Relaxed structures: AgCd2GaTe4

In AgCd2GaTe4, a fraction x of the Cd atoms was replaced by Hg. Every composition used one cell of 8 atoms with 2 of these sites, and the atoms and the lattice relaxed.

AgCd2GaTe4 (I-42m), relaxed in AM05 (VASP):
{"group": "I-42m", "cell": {"a": 6.405, "c": 12.621}, "sites": [["Ag", "2a", 0, 0, 0], ["Cd", "4d", 0, 0.5, 0.25], ["Ga", "2b", 0, 0, 0.5], ["Te", "8i", 0.2419, 0.2419, 0.6175]]}

AgCd2GaTe4 (I-42m), relaxed in LDA (CP2K):
{"group": "I-42m", "cell": {"a": 6.34, "c": 12.505}, "sites": [["Ag", "2a", 0, 0, 0], ["Cd", "4d", 0, 0.5, 0.25], ["Ga", "2b", 0, 0, 0.5], ["Te", "8i", 0.2421, 0.2421, 0.6177]]}

AgCdHgGaTe4 (I-4), relaxed in PBEsol (our DFT code):
{"group": "I-4", "cell": {"a": 6.378, "c": 12.595}, "sites": [["Ag", "2a", 0, 0, 0], ["Cd", "2c", 0, 0.5, 0.25], ["Ga", "2b", 0, 0, 0.5], ["Hg", "2d", 0, 0.5, 0.75], ["Te", "8g", 0.242, 0.7569, 0.3827]]}

AgCdHgGaTe4 (I-4), relaxed in AM05 (VASP):
{"group": "I-4", "cell": {"a": 6.405, "c": 12.651}, "sites": [["Ag", "2a", 0, 0, 0], ["Cd", "2c", 0, 0.5, 0.25], ["Ga", "2b", 0, 0, 0.5], ["Hg", "2d", 0, 0.5, 0.75], ["Te", "8g", 0.2419, 0.7572, 0.3829]]}

AgCdHgGaTe4 (I-4), relaxed in HSE06 (our DFT code):
{"group": "I-4", "cell": {"a": 6.471, "c": 12.645}, "sites": [["Ag", "2a", 0, 0, 0], ["Cd", "2c", 0, 0.5, 0.25], ["Ga", "2b", 0, 0, 0.5], ["Hg", "2d", 0, 0.5, 0.75], ["Te", "8g", 0.2388, 0.7612, 0.3822]]}

AgCdHgGaTe4 (I-4), relaxed in LDA (CP2K):
{"group": "I-4", "cell": {"a": 6.342, "c": 12.531}, "sites": [["Ag", "2a", 0, 0, 0], ["Cd", "2c", 0, 0.5, 0.25], ["Ga", "2b", 0, 0, 0.5], ["Hg", "2d", 0, 0.5, 0.75], ["Te", "8g", 0.2419, 0.757, 0.3827]]}

AgHg2GaTe4 (I-42m), relaxed in AM05 (VASP):
{"group": "I-42m", "cell": {"a": 6.41, "c": 12.669}, "sites": [["Ag", "2a", 0, 0, 0], ["Ga", "2b", 0, 0, 0.5], ["Hg", "4d", 0, 0.5, 0.25], ["Te", "8i", 0.2428, 0.2428, 0.6169]]}

AgHg2GaTe4 (I-42m), relaxed in LDA (CP2K):
{"group": "I-42m", "cell": {"a": 6.347, "c": 12.549}, "sites": [["Ag", "2a", 0, 0, 0], ["Ga", "2b", 0, 0, 0.5], ["Hg", "4d", 0, 0.5, 0.25], ["Te", "8i", 0.2428, 0.2428, 0.617]]}
